Relaxed crystal structures

CuMnTeO6 (P42nm), relaxed in r2SCAN:
{"group": "P4_2nm", "cell": {"a": 4.558, "c": 8.947}, "sites": [["Cu", "2a", 0, 0, 0], ["Mn", "2a", 0, 0, 0.3324], ["Te", "2a", 0, 0, 0.6675], ["O", "4c", 0.1875, 0.1875, 0.4978], ["O", "4c", 0.2002, 0.2002, 0.8286], ["O", "4c", 0.1976, 0.1976, 0.172]]}

CuMnTeO6 (Pc), relaxed in r2SCAN:
{"group": "Pn", "cell": {"a": 4.557, "b": 4.557, "c": 8.949, "beta": 90.72}, "sites": [["Cu", "2a", 0, 0.2505, 0], ["Mn", "2a", -0.001, 0.2452, 0.3323], ["Te", "2a", 0.0001, 0.2549, 0.6676], ["O", "2a", 0.1869, 0.4375, 0.4975], ["O", "2a", 0.8121, 0.0619, 0.4981], ["O", "2a", 0.2022, 0.4584, 0.8274], ["O", "2a", 0.8017, 0.0567, 0.8292], ["O", "2a", 0.8012, 0.0456, 0.1741], ["O", "2a", 0.1964, 0.4416, 0.1709]]}

Cu3MgFe2O8 (R-3m), relaxed in r2SCAN:
{"group": "R-3m", "cell": {"a": 5.845, "c": 14.303}, "sites": [["Cu", "9d", 0.5, 0, 0.5], ["Mg", "3a", 0, 0, 0], ["Fe", "6c", 0, 0, 0.379], ["O", "6c", 0, 0, 0.2492], ["O", "18h", 0.1592, 0.8408, 0.0887]]}
